Relaxed structures from a DFT study of W on Hf's site in HfZrO4 (P21)

They can include metastable forms and reference structures, such as a clean host or a free molecule. Learned potentials proposed many of the starting structures, and made any amorphous part.

A periodic cell (Hf31O128WZr32, charge -3, atomic moments summing to 0.9 μB), relaxed in r2SCAN:
192
Lattice="10.1016 -10.1551 -0.0009 -10.1016 -10.1551 0.0009 -10.097 0 -10.5312" pbc="T T T"
Hf -13.959 -15.25 -10.358
Hf -8.942 -15.148 -10.374
Hf -13.96 -10.156 -10.378
Hf -3.846 -10.163 -10.357
Hf -8.909 -10.133 -10.368
Hf -13.972 -5.102 -10.355
Hf -8.902 -5.047 -10.34
O -8.049 -2.293 -9.998
O -7.905 -6.919 -9.863
O -7.889 -16.83 -9.845
O -2.848 -11.971 -9.848
O -12.921 -11.949 -9.819
O -7.883 -11.935 -9.839
W -18.707 -10.431 -9.838
O -12.935 -6.875 -9.834
O -2.834 -6.891 -9.843
O -15.263 -8.909 -9.376
O -5.245 -13.966 -9.346
O -10.306 -13.902 -9.315
O -10.276 -8.868 -9.349
O -5.225 -8.891 -9.34
O -0.122 -8.852 -9.31
O -10.335 -3.824 -9.308
O -5.242 -3.84 -9.316
O -10.314 -16.429 -9.152
O -15.291 -11.489 -9.177
O -0.24 -11.446 -9.173
O -5.229 -16.522 -9.082
O -10.258 -11.39 -9.136
O -5.219 -11.426 -9.123
O -5.217 -6.364 -9.122
O -10.279 -6.345 -9.135
O -7.712 -19.107 -8.755
O -12.994 -14.535 -8.601
O -7.944 -14.458 -8.598
O -2.903 -14.539 -8.594
O -12.954 -9.455 -8.622
O -7.926 -9.449 -8.611
O -2.856 -9.449 -8.612
O -7.978 -4.527 -8.549
Zr -8.952 -17.637 -8.097
Zr -3.833 -12.686 -8.07
Zr -8.906 -12.65 -8.056
Zr -13.99 -7.651 -8.052
Zr -8.9 -7.589 -8.081
Zr -3.83 -7.617 -8.077
Zr -8.905 -2.535 -8.093
Zr -13.968 -12.684 -8.047
Zr -16.556 -10.319 -7.906
Zr -1.088 -10.121 -7.758
Zr -11.285 -15.18 -7.716
Zr -6.234 -15.209 -7.734
Zr -11.272 -10.138 -7.741
Zr -6.21 -10.135 -7.736
Zr -11.276 -5.061 -7.734
Zr -6.223 -5.08 -7.717
O -12.232 -11.997 -7.194
O -7.196 -11.957 -7.181
O -2.143 -11.982 -7.195
O -7.171 -6.953 -7.204
O -12.258 -6.913 -7.199
O -2.145 -6.886 -7.19
O -7.109 -2.064 -7.221
O -7.247 -16.966 -7.145
O -9.908 -13.926 -6.657
O -4.87 -13.944 -6.67
O -9.905 -8.873 -6.705
O -4.846 -8.881 -6.676
O 0.229 -8.831 -6.672
O -14.948 -8.865 -6.649
O -9.924 -3.799 -6.63
O -4.83 -3.829 -6.646
O -4.865 -16.482 -6.457
O -14.933 -11.442 -6.479
O -9.893 -11.403 -6.466
O -4.836 -11.409 -6.467
O -4.838 -6.354 -6.454
O -9.895 -6.339 -6.472
O -9.927 -16.443 -6.447
O 0.187 -11.396 -6.446
O -2.21 -14.482 -5.966
O -7.25 -14.447 -5.951
O 2.832 -9.452 -6.034
O -12.293 -9.419 -5.978
O -7.228 -9.413 -5.967
O -2.176 -9.393 -5.978
O -7.207 -4.405 -5.919
O -2.189 -4.324 -5.948
Hf -6.222 -17.801 -5.493
Hf -11.271 -7.612 -5.455
Hf -11.261 -12.672 -5.421
Hf -6.214 -12.665 -5.427
Hf -1.164 -12.683 -5.442
Hf -6.214 -7.612 -5.431
Hf -1.167 -7.598 -5.437
Hf -6.187 -2.556 -5.433
Hf -8.908 -15.208 -5.077
Hf -3.882 -15.228 -5.097
Hf -14.005 -10.137 -5.135
Hf -8.911 -10.14 -5.106
Hf -3.857 -10.135 -5.104
Hf 1.182 -10.134 -5.114
Hf -8.926 -5.068 -5.095
Hf -3.867 -5.078 -5.086
O -2.837 -17.02 -4.575
O 2.214 -11.959 -4.596
O -7.894 -11.94 -4.557
O -2.837 -11.934 -4.565
O -7.894 -6.873 -4.585
O -2.841 -6.874 -4.561
O 2.208 -6.877 -4.57
O -2.844 -1.798 -4.569
O -5.243 -13.947 -4.066
O -0.193 -13.943 -4.054
O -10.275 -8.876 -4.138
O -5.233 -8.872 -4.072
O -0.189 -8.866 -4.07
O 4.838 -8.884 -4.072
O -5.232 -3.81 -4.048
O -0.184 -3.782 -4.048
O -5.215 -16.504 -3.866
O -0.187 -16.485 -3.87
O -10.277 -11.403 -3.875
O -5.223 -11.403 -3.874
O -0.166 -11.41 -3.858
O 4.883 -11.417 -3.869
O -0.175 -6.329 -3.853
O -5.221 -6.34 -3.844
O -2.884 -19.588 -3.364
O 2.164 -9.449 -3.358
O -7.946 -14.532 -3.318
O -2.893 -14.508 -3.345
O 2.156 -14.529 -3.331
O -7.948 -9.443 -3.35
O -2.88 -9.435 -3.347
O -2.88 -4.367 -3.341
Zr -3.846 -17.765 -2.804
Zr -3.872 -12.661 -2.803
Zr 1.2 -12.672 -2.811
Zr -8.92 -12.632 -2.752
Zr -8.928 -7.599 -2.801
Zr -3.883 -7.61 -2.771
Zr 1.197 -7.593 -2.807
Zr -3.849 -2.524 -2.798
Zr -6.227 -15.234 -2.474
Zr -1.186 -15.21 -2.461
Zr -11.251 -10.132 -2.464
Zr -1.169 -10.128 -2.475
Zr 3.883 -10.132 -2.48
Zr -6.26 -10.14 -2.429
Zr -6.235 -5.088 -2.438
Zr -1.174 -5.053 -2.448
O -7.147 -12.037 -1.952
O -2.18 -17.012 -1.913
O -2.15 -11.966 -1.929
O 2.906 -11.967 -1.938
O -7.212 -6.928 -1.912
O -2.156 -6.9 -1.924
O 2.923 -6.949 -1.948
O -2.145 -1.835 -1.92
O -10.076 -8.739 -1.565
O -4.854 -13.956 -1.4
O 0.171 -13.915 -1.41
O -4.87 -8.885 -1.42
O 0.196 -8.866 -1.414
O 5.244 -8.882 -1.41
O -4.863 -3.809 -1.407
O 0.197 -3.794 -1.388
O -4.846 -16.5 -1.198
O 0.201 -16.438 -1.197
O -9.863 -11.378 -1.204
O -4.822 -11.412 -1.226
O 0.209 -11.395 -1.204
O 5.258 -11.417 -1.207
O -4.891 -6.36 -1.158
O 0.211 -6.325 -1.196
O -2.199 -14.463 -0.69
O 2.833 -14.429 -0.722
O -7.251 -9.459 -0.688
O -2.186 -9.401 -0.711
O 2.869 -9.419 -0.708
O 7.89 -9.412 -0.701
O 2.916 -4.458 -0.696
O -2.202 -4.345 -0.699
Hf -1.12 -17.802 -0.184
Hf -6.199 -12.722 -0.18
Hf -1.171 -12.66 -0.176
Hf 3.893 -12.682 -0.176
Hf -1.164 -7.594 -0.167
Hf 3.891 -7.614 -0.177
Hf -1.117 -2.496 -0.188
Hf -6.33 -7.693 -0.096

A periodic cell (Hf31O128WZr32, charge -1, atomic moments summing to 2.8 μB), relaxed in r2SCAN:
192
Lattice="10.1016 -10.1551 -0.0009 -10.1016 -10.1551 0.0009 -10.097 0 -10.5312" pbc="T T T"
Hf -13.956 -15.252 -10.366
Hf -8.929 -15.208 -10.361
Hf -3.874 -10.156 -10.362
Hf -13.978 -10.147 -10.366
Hf -8.924 -10.145 -10.365
Hf -13.982 -5.077 -10.365
Hf -8.919 -5.071 -10.359
W -18.947 -10.342 -10.132
O -7.902 -2.011 -9.869
O -7.886 -16.982 -9.824
O -2.86 -11.963 -9.841
O -12.947 -11.946 -9.829
O -7.898 -11.947 -9.835
O -12.946 -6.872 -9.835
O -7.901 -6.888 -9.843
O -2.838 -6.884 -9.835
O -5.247 -13.957 -9.339
O -10.297 -13.941 -9.329
O -15.326 -8.876 -9.326
O -10.294 -8.877 -9.343
O -5.244 -8.882 -9.335
O -0.195 -8.872 -9.323
O -10.303 -3.818 -9.332
O -5.227 -3.82 -9.336
O -10.28 -16.48 -9.135
O -5.226 -16.496 -9.12
O -0.234 -11.466 -9.125
O -15.341 -11.426 -9.138
O -10.279 -11.411 -9.132
O -5.238 -11.423 -9.124
O -5.225 -6.35 -9.127
O -10.282 -6.348 -9.133
O -7.888 -19.539 -8.558
O -12.987 -14.526 -8.607
O -7.942 -14.503 -8.603
O -2.898 -14.529 -8.609
O -2.896 -9.455 -8.604
O -12.989 -9.444 -8.613
O -7.94 -9.448 -8.612
O -7.954 -4.422 -8.588
Zr -8.922 -17.746 -8.084
Zr -13.965 -12.686 -8.068
Zr -8.915 -12.672 -8.062
Zr -3.861 -12.681 -8.068
Zr -13.966 -7.597 -8.068
Zr -8.911 -7.601 -8.071
Zr -3.854 -7.61 -8.072
Zr -8.909 -2.549 -8.056
Zr -11.278 -15.217 -7.732
Zr -6.235 -15.222 -7.735
Zr -16.303 -10.136 -7.723
Zr -11.284 -10.141 -7.739
Zr -6.228 -10.138 -7.733
Zr -1.168 -10.128 -7.736
Zr -11.282 -5.062 -7.742
Zr -6.225 -5.076 -7.734
O -7.209 -17.05 -7.179
O -12.255 -11.989 -7.191
O -7.209 -11.974 -7.184
O -2.157 -11.98 -7.189
O -12.252 -6.904 -7.198
O -7.194 -6.916 -7.197
O -2.151 -6.904 -7.19
O -7.2 -1.817 -7.195
O -4.872 -13.953 -6.674
O -9.918 -13.95 -6.666
O -14.956 -8.872 -6.66
O -9.92 -8.877 -6.697
O -4.865 -8.876 -6.669
O 0.192 -8.869 -6.666
O -9.923 -3.801 -6.664
O -4.866 -3.801 -6.671
O -9.904 -16.485 -6.463
O -4.85 -16.489 -6.464
O -14.942 -11.416 -6.464
O -9.907 -11.414 -6.467
O -4.853 -11.413 -6.465
O 0.198 -11.407 -6.467
O -9.901 -6.336 -6.472
O -4.85 -6.339 -6.463
O -7.251 -14.481 -5.961
O -2.202 -14.483 -5.973
O -12.303 -9.41 -5.975
O -7.248 -9.406 -5.967
O -2.201 -9.404 -5.969
O -7.251 -4.325 -5.969
O -2.198 -4.33 -5.963
O 2.868 -9.41 -5.949
Hf -6.222 -17.758 -5.435
Hf -11.27 -12.684 -5.432
Hf -6.223 -12.681 -5.43
Hf -1.173 -12.682 -5.442
Hf -11.272 -7.607 -5.444
Hf -6.222 -7.61 -5.432
Hf -1.171 -7.606 -5.437
Hf -6.219 -2.53 -5.442
Hf -8.926 -15.217 -5.09
Hf -3.873 -15.222 -5.098
Hf -13.972 -10.142 -5.088
Hf -8.923 -10.149 -5.106
Hf -3.885 -10.142 -5.094
Hf 1.179 -10.141 -5.103
Hf -8.927 -5.07 -5.096
Hf -3.875 -5.072 -5.095
O -2.847 -17.024 -4.573
O -7.901 -11.949 -4.563
O -2.845 -11.939 -4.568
O 2.205 -11.946 -4.572
O -7.896 -6.86 -4.581
O -2.849 -6.871 -4.564
O 2.205 -6.864 -4.563
O -2.844 -1.79 -4.563
O -5.244 -13.952 -4.071
O -0.193 -13.947 -4.07
O -10.286 -8.88 -4.126
O -5.25 -8.871 -4.061
O -0.194 -8.872 -4.069
O 4.854 -8.874 -4.066
O -5.245 -3.798 -4.07
O -0.196 -3.792 -4.06
O -5.224 -16.495 -3.864
O -0.188 -16.488 -3.868
O -10.281 -11.413 -3.863
O -5.234 -11.408 -3.863
O -0.178 -11.411 -3.866
O 4.873 -11.416 -3.865
O -5.229 -6.335 -3.86
O -0.183 -6.334 -3.862
O -2.887 -14.51 -3.353
O -2.889 -19.587 -3.35
O -7.95 -14.521 -3.335
O 2.157 -14.521 -3.344
O -7.957 -9.449 -3.343
O -2.894 -9.439 -3.345
O 2.152 -9.446 -3.341
O -2.894 -4.366 -3.344
Zr -3.858 -17.757 -2.794
Zr -8.921 -12.658 -2.777
Zr -3.869 -12.671 -2.809
Zr 1.185 -12.676 -2.804
Zr -8.935 -7.605 -2.801
Zr -3.878 -7.605 -2.791
Zr 1.182 -7.599 -2.801
Zr -3.863 -2.525 -2.796
Zr -6.238 -15.227 -2.476
Zr -1.183 -15.212 -2.464
Zr -11.272 -10.135 -2.47
Zr -1.185 -10.137 -2.473
Zr 3.869 -10.139 -2.474
Zr -6.239 -5.073 -2.462
Zr -1.184 -5.058 -2.463
Zr -6.272 -10.144 -2.431
O -2.181 -17.016 -1.914
O -7.178 -12.019 -1.935
O -2.153 -11.978 -1.929
O 2.893 -11.98 -1.927
O -7.212 -6.912 -1.925
O -2.159 -6.905 -1.927
O 2.9 -6.923 -1.935
O -2.153 -1.839 -1.921
O -10.06 -8.772 -1.543
O -4.854 -13.97 -1.416
O 0.178 -13.935 -1.406
O -4.877 -8.886 -1.4
O 0.178 -8.873 -1.409
O 5.226 -8.881 -1.409
O -4.872 -3.805 -1.408
O 0.186 -3.793 -1.399
O -4.859 -16.501 -1.2
O 0.201 -16.46 -1.196
O -9.893 -11.382 -1.181
O -4.835 -11.422 -1.207
O 0.196 -11.405 -1.204
O 5.244 -11.419 -1.202
O -4.867 -6.35 -1.193
O 0.197 -6.333 -1.202
O -2.2 -14.471 -0.698
O 2.843 -14.476 -0.706
O -7.262 -9.434 -0.668
O -2.204 -9.408 -0.704
O 2.849 -9.414 -0.704
O 7.874 -9.411 -0.701
O 2.875 -4.387 -0.701
O -2.204 -4.339 -0.702
Hf -1.144 -17.792 -0.186
Hf -6.182 -12.728 -0.194
Hf -1.173 -12.677 -0.174
Hf 3.876 -12.688 -0.172
Hf -6.264 -7.644 -0.166
Hf -1.173 -7.606 -0.175
Hf 3.88 -7.614 -0.174
Hf -1.164 -2.52 -0.178

A periodic cell (Hf31O128WZr32, charge +1, atomic moments summing to 0.9 μB), relaxed in r2SCAN:
192
Lattice="10.1016 -10.1551 -0.0009 -10.1016 -10.1551 0.0009 -10.097 0 -10.5312" pbc="T T T"
Hf -13.978 -15.227 -10.362
Hf -8.925 -15.232 -10.362
Hf -13.984 -10.152 -10.358
Hf -8.929 -10.152 -10.361
Hf -3.874 -10.147 -10.362
Hf -13.973 -5.07 -10.361
Hf -8.932 -5.068 -10.363
W -19.023 -10.152 -10.331
O -7.951 -1.691 -9.888
O -7.894 -17.026 -9.822
O -12.955 -11.951 -9.833
O -7.898 -11.953 -9.832
O -2.84 -11.944 -9.828
O -12.952 -6.875 -9.827
O -7.896 -6.859 -9.827
O -2.844 -6.872 -9.835
O -10.219 -19.067 -9.386
O -10.298 -13.97 -9.333
O -5.244 -13.955 -9.331
O -15.373 -8.884 -9.327
O -10.302 -8.877 -9.33
O -5.239 -8.877 -9.332
O -10.295 -3.785 -9.324
O -5.248 -3.798 -9.341
O -10.29 -16.526 -9.123
O -5.234 -16.499 -9.134
O -15.351 -11.425 -9.135
O -10.285 -11.423 -9.125
O -5.227 -11.415 -9.132
O -0.169 -11.394 -9.147
O -10.282 -6.333 -9.127
O -5.23 -6.337 -9.127
O -7.982 -19.649 -8.657
O -12.998 -14.525 -8.607
O -7.948 -14.53 -8.609
O -2.893 -14.523 -8.608
O -13.007 -9.451 -8.605
O -7.945 -9.442 -8.61
O -2.867 -9.429 -8.619
O -7.933 -4.319 -8.628
Zr -8.915 -17.752 -8.057
Zr -13.968 -12.687 -8.067
Zr -8.918 -12.687 -8.063
Zr -3.87 -12.682 -8.066
Zr -13.966 -7.605 -8.06
Zr -8.92 -7.604 -8.061
Zr -3.869 -7.598 -8.063
Zr -8.937 -2.525 -8.043
Zr -11.288 -15.224 -7.731
Zr -6.235 -15.221 -7.736
Zr -1.196 -10.154 -7.717
Zr -16.32 -10.149 -7.728
Zr -11.288 -10.146 -7.729
Zr -6.237 -10.144 -7.734
Zr -11.289 -5.068 -7.727
Zr -6.236 -5.059 -7.737
O -7.202 -17.077 -7.201
O -12.262 -11.988 -7.187
O -7.206 -11.989 -7.192
O -2.146 -11.985 -7.193
O -12.259 -6.909 -7.183
O -7.212 -6.898 -7.186
O -2.158 -6.909 -7.186
O -7.213 -1.83 -7.216
O -9.922 -13.962 -6.67
O -4.869 -13.96 -6.672
O -14.969 -8.885 -6.668
O -9.921 -8.881 -6.66
O -4.868 -8.879 -6.673
O 0.171 -8.883 -6.69
O -9.919 -3.799 -6.669
O -4.872 -3.802 -6.672
O -9.901 -16.5 -6.469
O -4.857 -16.497 -6.466
O -14.966 -11.413 -6.472
O -9.908 -11.419 -6.458
O -4.853 -11.42 -6.467
O 0.194 -11.422 -6.465
O -9.908 -6.339 -6.46
O -4.859 -6.338 -6.465
O -7.251 -14.495 -5.97
O -2.202 -14.491 -5.962
O -12.301 -9.413 -5.96
O -7.256 -9.413 -5.967
O -2.203 -9.418 -5.964
O 2.834 -9.409 -6.002
O -7.258 -4.33 -5.97
O -2.202 -4.339 -5.967
Hf -6.222 -17.77 -5.436
Hf -11.273 -12.694 -5.432
Hf -6.223 -12.694 -5.44
Hf -1.176 -12.695 -5.426
Hf -11.273 -7.614 -5.427
Hf -6.226 -7.613 -5.436
Hf -1.177 -7.612 -5.435
Hf -6.225 -2.539 -5.437
Hf -8.929 -15.233 -5.1
Hf -3.879 -15.232 -5.094
Hf -13.974 -10.155 -5.09
Hf -8.931 -10.153 -5.091
Hf -3.883 -10.151 -5.096
Hf 1.172 -10.153 -5.096
Hf -8.926 -5.077 -5.09
Hf -3.879 -5.077 -5.093
O -2.849 -17.031 -4.562
O -7.895 -11.95 -4.565
O -2.852 -11.952 -4.566
O 2.201 -11.951 -4.574
O -7.897 -6.874 -4.554
O -2.855 -6.88 -4.561
O 2.201 -6.879 -4.573
O -2.846 -1.798 -4.563
O -5.246 -13.957 -4.066
O -0.195 -13.959 -4.065
O -5.252 -8.884 -4.067
O -0.198 -8.882 -4.073
O 4.858 -8.882 -4.07
O -5.246 -3.799 -4.067
O -0.192 -3.804 -4.069
O -10.297 -8.879 -4.04
O -5.235 -16.5 -3.862
O -0.175 -16.5 -3.856
O -5.236 -11.416 -3.863
O -0.181 -11.42 -3.862
O 4.873 -11.423 -3.864
O -5.234 -6.344 -3.856
O -0.184 -6.343 -3.865
O -10.274 -11.422 -3.839
O 2.16 -9.447 -3.353
O -2.884 -19.61 -3.335
O -7.946 -14.529 -3.347
O -2.895 -14.527 -3.339
O 2.16 -14.525 -3.342
O -2.907 -9.451 -3.336
O -7.938 -9.444 -3.345
O -2.895 -4.366 -3.342
Zr -3.868 -17.765 -2.798
Zr -8.906 -12.696 -2.801
Zr -3.865 -12.686 -2.799
Zr 1.184 -12.684 -2.797
Zr -8.906 -7.608 -2.792
Zr -3.877 -7.614 -2.792
Zr 1.182 -7.606 -2.801
Zr -3.861 -2.526 -2.797
Zr -6.235 -15.221 -2.468
Zr -1.181 -15.225 -2.467
Zr -6.244 -10.164 -2.487
Zr -11.276 -10.144 -2.451
Zr -1.189 -10.145 -2.467
Zr 3.868 -10.146 -2.469
Zr -6.233 -5.065 -2.465
Zr -1.186 -5.067 -2.47
O -2.146 -17.079 -1.923
O -7.192 -11.999 -1.936
O -2.159 -11.988 -1.922
O 2.896 -11.987 -1.925
O -7.207 -6.912 -1.907
O -2.166 -6.906 -1.923
O 2.891 -6.904 -1.923
O -2.127 -1.826 -1.921
O 0.182 -13.964 -1.403
O -4.879 -13.948 -1.396
O -4.936 -8.889 -1.393
O 0.174 -8.88 -1.405
O 5.234 -8.882 -1.403
O -4.869 -3.803 -1.404
O 0.174 -3.793 -1.405
O -9.859 -8.922 -1.35
O -4.856 -16.493 -1.202
O 0.194 -16.51 -1.196
O -4.862 -11.42 -1.196
O 0.191 -11.42 -1.199
O 5.254 -11.418 -1.2
O -4.857 -6.344 -1.191
O 0.191 -6.336 -1.2
O -9.85 -11.404 -1.147
O -2.204 -14.495 -0.702
O 2.848 -14.494 -0.698
O -7.364 -9.422 -0.683
O -2.222 -9.405 -0.704
O 2.845 -9.411 -0.703
O 7.911 -9.409 -0.7
O -2.202 -4.329 -0.698
O 2.836 -4.313 -0.704
Hf -1.184 -17.767 -0.177
Hf -6.222 -12.688 -0.18
Hf -1.177 -12.694 -0.169
Hf 3.876 -12.689 -0.171
Hf -6.223 -7.591 -0.153
Hf -1.179 -7.61 -0.172
Hf 3.874 -7.61 -0.17
Hf -1.176 -2.533 -0.165

A periodic cell (Hf31O128WZr32, charge -4), relaxed in r2SCAN:
192
Lattice="10.1016 -10.1551 -0.0009 -10.1016 -10.1551 0.0009 -10.097 0 -10.5312" pbc="T T T"
Hf -13.953 -15.249 -10.352
Hf -8.944 -15.137 -10.361
Hf -13.957 -10.158 -10.381
Hf -8.907 -10.127 -10.362
Hf -13.982 -5.114 -10.352
Hf -3.827 -10.165 -10.346
Hf -8.894 -5.055 -10.341
O -7.998 -2.248 -10.017
O -2.861 -11.984 -9.857
O -7.902 -6.929 -9.863
O -7.894 -16.791 -9.834
O -12.93 -11.955 -9.816
O -7.88 -11.925 -9.835
O -12.925 -6.87 -9.829
O -2.825 -6.877 -9.844
W -18.75 -10.408 -9.689
O -15.204 -8.896 -9.377
O -10.237 -18.964 -9.346
O -5.245 -13.973 -9.349
O -10.309 -13.891 -9.308
O -10.272 -8.862 -9.342
O -5.222 -8.898 -9.34
O -10.312 -3.824 -9.325
O -5.235 -3.837 -9.319
O -15.319 -11.473 -9.178
O -0.286 -11.455 -9.193
O -5.223 -16.519 -9.058
O -10.301 -16.416 -9.138
O -10.261 -11.383 -9.134
O -5.218 -11.429 -9.115
O -5.208 -6.37 -9.117
O -10.27 -6.341 -9.134
O -7.567 -18.992 -8.819
O -12.993 -14.526 -8.596
O -2.892 -14.538 -8.597
O -7.938 -14.426 -8.595
O -12.94 -9.462 -8.618
O -7.925 -9.449 -8.605
O -2.837 -9.436 -8.631
O -7.954 -4.531 -8.564
Zr -8.951 -17.681 -8.094
Zr -3.819 -12.687 -8.067
Zr -8.904 -12.637 -8.053
Zr -8.895 -7.587 -8.077
Zr -3.806 -7.637 -8.077
Zr -8.875 -2.498 -8.135
Zr -13.976 -12.675 -8.05
Zr -13.98 -7.648 -8.047
Zr -16.567 -10.308 -7.858
Zr -0.994 -10.129 -7.766
Zr -11.28 -15.173 -7.71
Zr -6.24 -15.207 -7.733
Zr -11.267 -10.133 -7.736
Zr -6.205 -10.134 -7.735
Zr -6.214 -5.085 -7.712
Zr -11.26 -5.046 -7.736
O -12.236 -11.993 -7.193
O -2.139 -11.995 -7.19
O -7.196 -11.946 -7.175
O -7.168 -6.956 -7.204
O -12.244 -6.907 -7.201
O -2.147 -6.87 -7.181
O -7.112 -2.065 -7.188
O -7.266 -16.934 -7.115
O -9.908 -13.915 -6.657
O -4.869 -13.943 -6.669
O -9.901 -8.867 -6.701
O -4.847 -8.881 -6.677
O -14.953 -8.856 -6.644
O 0.245 -8.792 -6.602
O -9.922 -3.793 -6.629
O -4.826 -3.824 -6.644
O -14.935 -11.439 -6.474
O -9.894 -11.397 -6.467
O -4.83 -11.403 -6.463
O -9.884 -6.334 -6.474
O -4.866 -16.477 -6.448
O -9.935 -16.426 -6.442
O 0.172 -11.394 -6.392
O -4.836 -6.353 -6.441
O -2.206 -14.489 -5.967
O -12.296 -9.412 -5.978
O -7.226 -9.41 -5.963
O -2.173 -9.371 -5.967
O 2.828 -9.433 -6.019
O -7.253 -14.432 -5.943
O -7.2 -4.414 -5.913
O -2.191 -4.324 -5.939
Hf -6.222 -17.789 -5.486
Hf -11.27 -7.603 -5.458
Hf -11.266 -12.671 -5.422
Hf -6.21 -12.656 -5.427
Hf -1.164 -12.682 -5.44
Hf -6.209 -7.609 -5.428
Hf -1.169 -7.591 -5.43
Hf -6.188 -2.561 -5.422
Hf -8.907 -15.208 -5.08
Hf -3.88 -15.225 -5.098
Hf -14.006 -10.134 -5.133
Hf -8.909 -10.137 -5.107
Hf -3.841 -10.125 -5.106
Hf 1.174 -10.126 -5.095
Hf -8.925 -5.058 -5.098
Hf -3.867 -5.082 -5.077
O -2.84 -17.02 -4.579
O 2.221 -11.957 -4.578
O -7.896 -11.934 -4.56
O -2.833 -11.926 -4.558
O -7.892 -6.874 -4.584
O 2.208 -6.872 -4.552
O -2.853 -1.798 -4.574
O -2.848 -6.868 -4.546
O -5.242 -13.946 -4.067
O -10.277 -8.874 -4.145
O -5.226 -8.868 -4.075
O 4.833 -8.885 -4.067
O -0.186 -3.783 -4.05
O -0.187 -13.938 -4.05
O -0.198 -8.862 -4.041
O -5.235 -3.82 -4.041
O -5.212 -16.502 -3.86
O -0.194 -16.477 -3.877
O -10.286 -11.403 -3.895
O -5.218 -11.405 -3.878
O 4.879 -11.416 -3.864
O -0.159 -11.406 -3.832
O -5.232 -6.343 -3.83
O -0.172 -6.329 -3.847
O -2.891 -19.585 -3.371
O -2.888 -14.5 -3.35
O -7.946 -14.544 -3.315
O 2.154 -14.538 -3.323
O -7.954 -9.443 -3.345
O -2.88 -9.439 -3.332
O 2.165 -9.445 -3.345
O -2.879 -4.364 -3.336
Zr -3.846 -17.766 -2.802
Zr -3.87 -12.657 -2.807
Zr 1.208 -12.671 -2.801
Zr -8.927 -12.635 -2.758
Zr -8.934 -7.593 -2.808
Zr -3.896 -7.614 -2.755
Zr 1.198 -7.591 -2.798
Zr -3.866 -2.529 -2.797
Zr -6.227 -15.236 -2.475
Zr -1.184 -15.198 -2.464
Zr -11.252 -10.136 -2.468
Zr -1.165 -10.125 -2.466
Zr 3.884 -10.131 -2.47
Zr -1.178 -5.063 -2.451
Zr -6.27 -10.154 -2.428
Zr -6.243 -5.108 -2.412
O -7.133 -12.068 -1.979
O -2.185 -16.996 -1.927
O -2.151 -11.963 -1.921
O 2.905 -11.96 -1.928
O -7.224 -6.958 -1.887
O 2.927 -6.951 -1.941
O -2.155 -6.907 -1.918
O -2.176 -1.835 -1.925
O -10.08 -8.733 -1.576
O -4.843 -13.968 -1.407
O 0.166 -13.905 -1.405
O -4.877 -8.9 -1.421
O 0.203 -8.866 -1.4
O 5.243 -8.881 -1.41
O -4.869 -3.815 -1.402
O 0.198 -3.81 -1.394
O -9.907 -11.407 -1.259
O -4.843 -16.503 -1.191
O 0.199 -16.423 -1.199
O -4.812 -11.425 -1.23
O 0.211 -11.392 -1.192
O 5.253 -11.417 -1.203
O 0.212 -6.331 -1.194
O -4.895 -6.368 -1.148
O -2.195 -14.462 -0.687
O 2.824 -14.415 -0.722
O -7.225 -9.551 -0.664
O -2.181 -9.399 -0.703
O 2.871 -9.418 -0.7
O 7.884 -9.397 -0.72
O 2.924 -4.465 -0.697
O -2.206 -4.357 -0.704
Hf -1.118 -17.784 -0.195
Hf -6.183 -12.732 -0.198
Hf -1.172 -12.656 -0.173
Hf 3.896 -12.679 -0.168
Hf -1.16 -7.592 -0.161
Hf 3.901 -7.615 -0.171
Hf -1.128 -2.508 -0.205
Hf -6.393 -7.773 -0.042

A periodic cell (Hf15O64WZr16, charge -4), relaxed in r2SCAN:
96
Lattice="-0.0046 0 10.5321 10.0993 0 5.2652 -0.0023 10.1551 5.266" pbc="T T T"
Zr 1.166 2.352 2.29
O 2.799 3.325 3.398
O 5.155 1.249 3.812
O 0.178 1.368 3.924
O 0.186 6.401 3.871
O 0.094 3.909 4.127
O 2.783 0.716 4.494
O 7.789 0.81 4.518
O 2.87 5.786 4.58
Hf 3.82 2.52 5.033
Hf 1.129 0.047 5.434
Hf 6.19 0.016 5.436
Hf 1.187 5.085 5.447
O 2.249 8.143 5.9
O 2.167 3.252 5.965
O 7.218 3.273 5.966
W 1.319 10.091 6.083
O 4.795 1.261 6.424
O 9.681 1.29 6.432
O 4.866 6.321 6.462
O 4.848 3.792 6.707
O 2.112 0.71 7.189
O 7.146 0.692 7.186
O 2.154 5.697 7.223
O 7.199 5.768 7.199
Zr 6.2 2.506 7.746
Zr 6.229 7.599 7.749
Zr 1.212 7.717 7.671
Zr 1.151 2.577 7.753
Zr 9 0.058 8.045
Zr 3.759 10.016 8.016
Zr 3.845 5.03 8.119
Zr 8.931 5.089 8.081
O 2.882 3.173 8.641
O 7.897 3.267 8.6
O 2.955 8.19 8.639
O 7.938 8.315 8.61
O 0.001 1.451 9.004
O 5.181 1.231 9.075
O 5.232 6.31 9.128
O 0.163 6.429 9.151
O 0.205 3.908 9.327
O 5.25 8.858 9.334
O 5.2 3.76 9.406
O 0.161 8.942 9.368
O 7.894 0.794 9.798
O 7.878 5.827 9.828
O 2.829 0.623 9.852
O 2.845 5.826 9.856
Hf 8.944 7.663 10.345
Hf 8.93 2.589 10.364
Hf 3.87 7.598 10.399
Hf 3.744 2.375 10.468
Hf 6.213 5.032 10.708
Hf 1.151 5.161 10.734
O 2.247 3.515 11.228
O 2.184 8.392 11.227
O 7.221 8.359 11.213
O 7.271 3.308 11.255
O 5.094 1.282 11.61
O 9.885 1.305 11.706
O 4.86 6.313 11.715
O 9.919 6.372 11.722
O 4.842 8.871 11.937
O 9.799 8.877 11.911
O 4.896 3.769 12.026
O 9.903 3.841 11.967
O 2.759 1.279 12.237
O 7.272 0.681 12.436
O 7.229 5.822 12.444
O 2.143 5.903 12.477
Zr 6.24 2.482 13.02
Zr 6.237 7.628 12.982
Zr 1.159 7.712 13.052
Zr 3.789 5.023 13.315
Zr 8.932 5.149 13.335
Zr 8.949 0.039 13.377
Zr 3.796 10.152 13.359
O 2.932 8.28 13.844
O 7.892 3.353 13.879
O 7.927 8.33 13.884
O 5.234 6.302 14.36
O 5.207 3.778 14.642
O 5.277 8.861 14.577
O 0.187 8.965 14.644
O 7.888 5.833 15.119
Hf 8.922 2.598 15.589
Hf 3.929 7.571 15.591
Hf 8.926 7.642 15.624
Hf 6.285 10.133 15.922
Hf 6.213 5.041 15.973
O 7.251 8.33 16.515
O 9.866 6.407 17.044
O 9.89 3.848 17.154
O 4.877 8.857 17.177
O 9.901 8.932 17.21
